Relaxed structures from a DFT study of CH4 adsorbed on Si-terminated MnP-type RhSi(011) (axes b < a < c)

They can include metastable forms and reference structures, such as a clean host or a free molecule. Learned potentials proposed many of the starting structures, and made any amorphous part.

A slab (CH4Rh48Si48), relaxed in rev-vdW-DF2 with the first 48 atoms held:
101
Lattice="13.2151 0 0 -5.5688 11.9845 0 0 0 25" pbc="T T F"
Si 12.645 1.027 6
Si 5.431 1.414 6
Si 7.949 4.023 6
Si 0.735 4.41 6
Si 3.253 7.019 6
Si 9.255 7.406 6
Si -1.443 10.016 6
Si 4.559 10.403 6
Rh 10.353 0.718 6.726
Rh 1.421 2.201 6.726
Rh 5.657 3.714 6.726
Rh 9.94 5.197 6.726
Rh 0.961 6.71 6.726
Rh 5.244 8.194 6.726
Rh -3.735 9.707 6.726
Rh 0.548 11.19 6.726
Rh 3.475 0.243 6.992
Rh 7.711 1.756 6.992
Rh -1.221 3.239 6.992
Rh 3.015 4.752 6.992
Rh 7.298 6.235 6.992
Rh -1.681 7.748 6.992
Rh 2.602 9.231 6.992
Rh 6.838 10.744 6.992
Si 3.701 2.543 7.718
Si 9.702 2.93 7.718
Si -0.995 5.539 7.718
Si 5.006 5.926 7.718
Si 7.524 8.535 7.718
Si 0.31 8.922 7.718
Si 2.828 11.531 7.718
Si -4.386 11.918 7.718
Si 0.161 2.173 8.795
Si 6.162 2.559 8.795
Si 8.68 5.169 8.795
Si 1.466 5.556 8.795
Si 3.984 8.165 8.795
Si -3.23 8.552 8.795
Si -0.712 11.161 8.795
Si 5.289 11.548 8.795
Rh 6.848 0.35 9.521
Rh 11.084 1.863 9.521
Rh 2.152 3.346 9.521
Rh 6.388 4.859 9.521
Rh -2.544 6.343 9.521
Rh 1.692 7.856 9.521
Rh 5.975 9.339 9.521
Rh -3.004 10.852 9.521
Rh 4.223 1.395 9.731
Rh 8.442 2.92 9.731
Rh -0.473 4.392 9.731
Rh 3.745 5.915 9.73
Rh 8.046 7.388 9.732
Rh -0.95 8.912 9.731
Rh 3.351 10.384 9.73
Rh 7.569 11.908 9.731
Si 9.126 0.709 10.484
Si 1.93 1.085 10.485
Si 4.431 3.705 10.483
Si 10.449 4.081 10.485
Si -0.266 6.701 10.484
Si 5.751 7.077 10.487
Si 8.253 9.697 10.484
Si 1.057 10.074 10.484
Si 5.624 0.476 11.664
Si 11.714 0.806 11.664
Si 0.927 3.472 11.663
Si 7.019 3.802 11.663
Si 9.446 6.468 11.664
Si 2.323 6.798 11.662
Si 4.751 9.465 11.663
Si -2.373 9.795 11.664
Rh 3.323 0.18 12.268
Rh 7.719 1.591 12.267
Rh -1.373 3.176 12.267
Rh 3.024 4.587 12.263
Rh 7.146 6.172 12.269
Rh -1.673 7.583 12.267
Rh 2.45 9.17 12.265
Rh 6.847 10.579 12.268
Rh 0.725 1.18 12.507
Rh 5.024 2.651 12.506
Rh 9.244 4.175 12.507
Rh 0.329 5.648 12.507
Rh 4.548 7.173 12.512
Rh 8.849 8.644 12.506
Rh -0.148 10.168 12.507
Rh 4.152 11.64 12.507
Si 9.946 1.962 13.045
Si 2.721 2.357 13.046
Si 5.252 4.956 13.042
Si -1.975 5.352 13.045
Si 0.553 7.955 13.042
Si 6.547 8.349 13.045
Si -4.141 10.951 13.045
Si 1.849 11.344 13.046
H 3.57 7.523 15.229
H 2.45 6.15 15.474
C 3.132 6.847 15.978
H 3.931 6.282 16.474
H 2.582 7.438 16.721

A slab (CH4Rh48Si48), relaxed in rev-vdW-DF2 with the first 48 atoms held:
101
Lattice="13.2151 0 0 -5.5688 11.9845 0 0 0 25" pbc="T T F"
Si 12.645 1.027 6
Si 5.431 1.414 6
Si 7.949 4.023 6
Si 0.735 4.41 6
Si 3.253 7.019 6
Si 9.255 7.406 6
Si -1.443 10.016 6
Si 4.559 10.403 6
Rh 10.353 0.718 6.726
Rh 1.421 2.201 6.726
Rh 5.657 3.714 6.726
Rh 9.94 5.197 6.726
Rh 0.961 6.71 6.726
Rh 5.244 8.194 6.726
Rh -3.735 9.707 6.726
Rh 0.548 11.19 6.726
Rh 3.475 0.243 6.992
Rh 7.711 1.756 6.992
Rh -1.221 3.239 6.992
Rh 3.015 4.752 6.992
Rh 7.298 6.235 6.992
Rh -1.681 7.748 6.992
Rh 2.602 9.231 6.992
Rh 6.838 10.744 6.992
Si 3.701 2.543 7.718
Si 9.702 2.93 7.718
Si -0.995 5.539 7.718
Si 5.006 5.926 7.718
Si 7.524 8.535 7.718
Si 0.31 8.922 7.718
Si 2.828 11.531 7.718
Si -4.386 11.918 7.718
Si 0.161 2.173 8.795
Si 6.162 2.559 8.795
Si 8.68 5.169 8.795
Si 1.466 5.556 8.795
Si 3.984 8.165 8.795
Si -3.23 8.552 8.795
Si -0.712 11.161 8.795
Si 5.289 11.548 8.795
Rh 6.848 0.35 9.521
Rh 11.084 1.863 9.521
Rh 2.152 3.346 9.521
Rh 6.388 4.859 9.521
Rh -2.544 6.343 9.521
Rh 1.692 7.856 9.521
Rh 5.975 9.339 9.521
Rh -3.004 10.852 9.521
Rh 4.223 1.396 9.731
Rh 8.442 2.92 9.731
Rh -0.473 4.392 9.731
Rh 3.746 5.916 9.731
Rh 8.046 7.388 9.73
Rh -0.95 8.912 9.73
Rh 3.35 10.384 9.731
Rh 7.569 11.908 9.732
Si 9.126 0.709 10.485
Si 1.93 1.085 10.484
Si 4.43 3.705 10.485
Si 10.449 4.08 10.484
Si -0.265 6.701 10.484
Si 5.752 7.077 10.483
Si 8.254 9.696 10.487
Si 1.057 10.073 10.484
Si 5.623 0.477 11.664
Si 11.713 0.805 11.664
Si 0.927 3.473 11.664
Si 7.017 3.802 11.664
Si 9.446 6.469 11.662
Si 2.321 6.799 11.664
Si 4.749 9.465 11.663
Si -2.374 9.795 11.663
Rh 3.322 0.181 12.268
Rh 7.719 1.592 12.267
Rh -1.374 3.176 12.267
Rh 3.023 4.588 12.268
Rh 7.145 6.173 12.264
Rh -1.672 7.584 12.264
Rh 2.449 9.169 12.267
Rh 6.846 10.579 12.269
Rh 0.724 1.181 12.506
Rh 5.024 2.653 12.507
Rh 9.243 4.176 12.506
Rh 0.329 5.649 12.507
Rh 4.547 7.172 12.506
Rh 8.848 8.645 12.512
Rh -0.149 10.168 12.507
Rh 4.151 11.641 12.507
Si 9.946 1.962 13.045
Si 2.721 2.357 13.045
Si 5.25 4.959 13.046
Si -1.974 5.351 13.04
Si 0.553 7.955 13.046
Si 6.541 8.349 13.043
Si -4.143 10.954 13.045
Si 1.847 11.345 13.045
H -3.658 7.938 15.284
H 8.826 6.314 15.446
C 9.34 7.12 15.985
H -2.932 6.746 16.403
H 8.7 7.489 16.796

A slab (CH4Rh48Si48), relaxed in rev-vdW-DF2 with the first 48 atoms held:
101
Lattice="13.2151 0 0 -5.5688 11.9845 0 0 0 25" pbc="T T F"
Si 12.645 1.027 6
Si 5.431 1.414 6
Si 7.949 4.023 6
Si 0.735 4.41 6
Si 3.253 7.019 6
Si 9.255 7.406 6
Si -1.443 10.016 6
Si 4.559 10.403 6
Rh 10.353 0.718 6.726
Rh 1.421 2.201 6.726
Rh 5.657 3.714 6.726
Rh 9.94 5.197 6.726
Rh 0.961 6.71 6.726
Rh 5.244 8.194 6.726
Rh -3.735 9.707 6.726
Rh 0.548 11.19 6.726
Rh 3.475 0.243 6.992
Rh 7.711 1.756 6.992
Rh -1.221 3.239 6.992
Rh 3.015 4.752 6.992
Rh 7.298 6.235 6.992
Rh -1.681 7.748 6.992
Rh 2.602 9.231 6.992
Rh 6.838 10.744 6.992
Si 3.701 2.543 7.718
Si 9.702 2.93 7.718
Si -0.995 5.539 7.718
Si 5.006 5.926 7.718
Si 7.524 8.535 7.718
Si 0.31 8.922 7.718
Si 2.828 11.531 7.718
Si -4.386 11.918 7.718
Si 0.161 2.173 8.795
Si 6.162 2.559 8.795
Si 8.68 5.169 8.795
Si 1.466 5.556 8.795
Si 3.984 8.165 8.795
Si -3.23 8.552 8.795
Si -0.712 11.161 8.795
Si 5.289 11.548 8.795
Rh 6.848 0.35 9.521
Rh 11.084 1.863 9.521
Rh 2.152 3.346 9.521
Rh 6.388 4.859 9.521
Rh -2.544 6.343 9.521
Rh 1.692 7.856 9.521
Rh 5.975 9.339 9.521
Rh -3.004 10.852 9.521
Rh 4.223 1.396 9.73
Rh 8.442 2.92 9.731
Rh -0.473 4.391 9.731
Rh 3.746 5.915 9.731
Rh 8.046 7.388 9.731
Rh -0.951 8.911 9.73
Rh 3.35 10.384 9.732
Rh 7.569 11.908 9.731
Si 9.126 0.709 10.484
Si 1.93 1.085 10.484
Si 4.43 3.705 10.484
Si 10.449 4.081 10.485
Si -0.265 6.701 10.483
Si 5.753 7.077 10.485
Si 8.253 9.697 10.484
Si 1.055 10.073 10.487
Si 5.624 0.477 11.663
Si 11.715 0.806 11.664
Si 0.928 3.472 11.664
Si 7.019 3.802 11.664
Si 9.447 6.468 11.664
Si 2.323 6.798 11.663
Si 4.75 9.464 11.664
Si -2.373 9.795 11.662
Rh 3.323 0.181 12.264
Rh 7.72 1.591 12.268
Rh -1.373 3.177 12.268
Rh 3.024 4.587 12.267
Rh 7.147 6.173 12.267
Rh -1.672 7.583 12.263
Rh 2.45 9.168 12.269
Rh 6.847 10.579 12.266
Rh 0.725 1.18 12.507
Rh 5.025 2.651 12.507
Rh 9.244 4.176 12.507
Rh 0.328 5.647 12.505
Rh 4.548 7.171 12.507
Rh 8.849 8.644 12.507
Rh -0.147 10.17 12.513
Rh 4.153 11.64 12.506
Si 9.947 1.962 13.045
Si 2.721 2.356 13.046
Si 5.25 4.958 13.045
Si -1.974 5.353 13.046
Si 0.556 7.952 13.042
Si 6.545 8.348 13.045
Si -4.143 10.951 13.042
Si 1.852 11.345 13.045
H -1.077 10.552 15.192
H -2.199 9.195 15.505
C -1.509 9.909 15.973
H -0.707 9.363 16.484
H -2.05 10.533 16.695

A slab (CH4Rh48Si48), relaxed in rev-vdW-DF2 with the first 48 atoms held:
101
Lattice="13.2151 0 0 -5.5688 11.9845 0 0 0 25" pbc="T T F"
Si 12.645 1.027 6
Si 5.431 1.414 6
Si 7.949 4.023 6
Si 0.735 4.41 6
Si 3.253 7.019 6
Si 9.255 7.406 6
Si -1.443 10.016 6
Si 4.559 10.403 6
Rh 10.353 0.718 6.726
Rh 1.421 2.201 6.726
Rh 5.657 3.714 6.726
Rh 9.94 5.197 6.726
Rh 0.961 6.71 6.726
Rh 5.244 8.194 6.726
Rh -3.735 9.707 6.726
Rh 0.548 11.19 6.726
Rh 3.475 0.243 6.992
Rh 7.711 1.756 6.992
Rh -1.221 3.239 6.992
Rh 3.015 4.752 6.992
Rh 7.298 6.235 6.992
Rh -1.681 7.748 6.992
Rh 2.602 9.231 6.992
Rh 6.838 10.744 6.992
Si 3.701 2.543 7.718
Si 9.702 2.93 7.718
Si -0.995 5.539 7.718
Si 5.006 5.926 7.718
Si 7.524 8.535 7.718
Si 0.31 8.922 7.718
Si 2.828 11.531 7.718
Si -4.386 11.918 7.718
Si 0.161 2.173 8.795
Si 6.162 2.559 8.795
Si 8.68 5.169 8.795
Si 1.466 5.556 8.795
Si 3.984 8.165 8.795
Si -3.23 8.552 8.795
Si -0.712 11.161 8.795
Si 5.289 11.548 8.795
Rh 6.848 0.35 9.521
Rh 11.084 1.863 9.521
Rh 2.152 3.346 9.521
Rh 6.388 4.859 9.521
Rh -2.544 6.343 9.521
Rh 1.692 7.856 9.521
Rh 5.975 9.339 9.521
Rh -3.004 10.852 9.521
Rh 4.222 1.396 9.732
Rh 8.442 2.92 9.731
Rh -0.473 4.392 9.73
Rh 3.746 5.916 9.731
Rh 8.046 7.388 9.731
Rh -0.95 8.912 9.731
Rh 3.35 10.384 9.731
Rh 7.569 11.908 9.73
Si 9.126 0.709 10.484
Si 1.928 1.085 10.487
Si 4.43 3.705 10.484
Si 10.449 4.082 10.484
Si -0.266 6.701 10.484
Si 5.753 7.077 10.485
Si 8.254 9.697 10.483
Si 1.057 10.073 10.485
Si 5.623 0.476 11.664
Si 11.715 0.806 11.662
Si 0.928 3.473 11.663
Si 7.019 3.803 11.664
Si 9.447 6.468 11.664
Si 2.323 6.798 11.664
Si 4.751 9.464 11.664
Si -2.373 9.794 11.663
Rh 3.322 0.18 12.269
Rh 7.719 1.591 12.266
Rh -1.373 3.178 12.264
Rh 3.024 4.588 12.268
Rh 7.146 6.173 12.268
Rh -1.672 7.583 12.267
Rh 2.45 9.169 12.267
Rh 6.847 10.579 12.263
Rh 0.725 1.181 12.513
Rh 5.026 2.652 12.506
Rh 9.244 4.176 12.507
Rh 0.329 5.648 12.507
Rh 4.548 7.173 12.507
Rh 8.848 8.644 12.506
Rh -0.148 10.168 12.507
Rh 4.153 11.64 12.507
Si 9.945 1.963 13.042
Si 2.725 2.357 13.045
Si 5.251 4.959 13.045
Si -1.974 5.352 13.046
Si 0.555 7.954 13.045
Si 6.545 8.349 13.046
Si -4.14 10.948 13.042
Si 1.849 11.345 13.045
H -0.219 1.576 15.208
H 11.875 0.211 15.493
C 12.537 0.939 15.979
H 0.107 0.409 16.532
H 11.959 1.568 16.668

A slab (CH4Rh48Si48), relaxed in rev-vdW-DF2 with the first 48 atoms held:
101
Lattice="13.2151 0 0 -5.5688 11.9845 0 0 0 25" pbc="T T F"
Si 12.645 1.027 6
Si 5.431 1.414 6
Si 7.949 4.023 6
Si 0.735 4.41 6
Si 3.253 7.019 6
Si 9.255 7.406 6
Si -1.443 10.016 6
Si 4.559 10.403 6
Rh 10.353 0.718 6.726
Rh 1.421 2.201 6.726
Rh 5.657 3.714 6.726
Rh 9.94 5.197 6.726
Rh 0.961 6.71 6.726
Rh 5.244 8.194 6.726
Rh -3.735 9.707 6.726
Rh 0.548 11.19 6.726
Rh 3.475 0.243 6.992
Rh 7.711 1.756 6.992
Rh -1.221 3.239 6.992
Rh 3.015 4.752 6.992
Rh 7.298 6.235 6.992
Rh -1.681 7.748 6.992
Rh 2.602 9.231 6.992
Rh 6.838 10.744 6.992
Si 3.701 2.543 7.718
Si 9.702 2.93 7.718
Si -0.995 5.539 7.718
Si 5.006 5.926 7.718
Si 7.524 8.535 7.718
Si 0.31 8.922 7.718
Si 2.828 11.531 7.718
Si -4.386 11.918 7.718
Si 0.161 2.173 8.795
Si 6.162 2.559 8.795
Si 8.68 5.169 8.795
Si 1.466 5.556 8.795
Si 3.984 8.165 8.795
Si -3.23 8.552 8.795
Si -0.712 11.161 8.795
Si 5.289 11.548 8.795
Rh 6.848 0.35 9.521
Rh 11.084 1.863 9.521
Rh 2.152 3.346 9.521
Rh 6.388 4.859 9.521
Rh -2.544 6.343 9.521
Rh 1.692 7.856 9.521
Rh 5.975 9.339 9.521
Rh -3.004 10.852 9.521
Rh 4.223 1.396 9.732
Rh 8.442 2.92 9.731
Rh -0.473 4.392 9.73
Rh 3.746 5.916 9.731
Rh 8.046 7.388 9.731
Rh -0.95 8.912 9.731
Rh 3.35 10.384 9.731
Rh 7.569 11.908 9.73
Si 9.126 0.709 10.484
Si 1.928 1.085 10.487
Si 4.43 3.705 10.484
Si 10.449 4.081 10.484
Si -0.266 6.701 10.484
Si 5.753 7.077 10.485
Si 8.254 9.697 10.483
Si 1.057 10.073 10.485
Si 5.623 0.476 11.664
Si 11.715 0.806 11.662
Si 0.928 3.473 11.663
Si 7.019 3.803 11.664
Si 9.447 6.468 11.664
Si 2.323 6.798 11.664
Si 4.751 9.464 11.664
Si -2.373 9.794 11.663
Rh 3.322 0.18 12.269
Rh 7.719 1.591 12.267
Rh -1.373 3.178 12.264
Rh 3.024 4.587 12.268
Rh 7.146 6.173 12.268
Rh -1.673 7.583 12.267
Rh 2.45 9.169 12.267
Rh 6.847 10.579 12.264
Rh 0.725 1.181 12.512
Rh 5.026 2.652 12.506
Rh 9.244 4.176 12.507
Rh 0.329 5.648 12.507
Rh 4.548 7.172 12.507
Rh 8.847 8.644 12.506
Rh -0.148 10.168 12.507
Rh 4.152 11.64 12.507
Si 9.945 1.963 13.042
Si 2.724 2.357 13.045
Si 5.251 4.959 13.045
Si -1.974 5.352 13.046
Si 0.554 7.954 13.045
Si 6.545 8.349 13.046
Si -4.14 10.948 13.043
Si 1.849 11.345 13.045
H -0.201 1.576 15.233
H 11.876 0.216 15.471
C 12.469 0.984 15.984
H 11.807 1.649 16.553
H -0.031 0.504 16.664
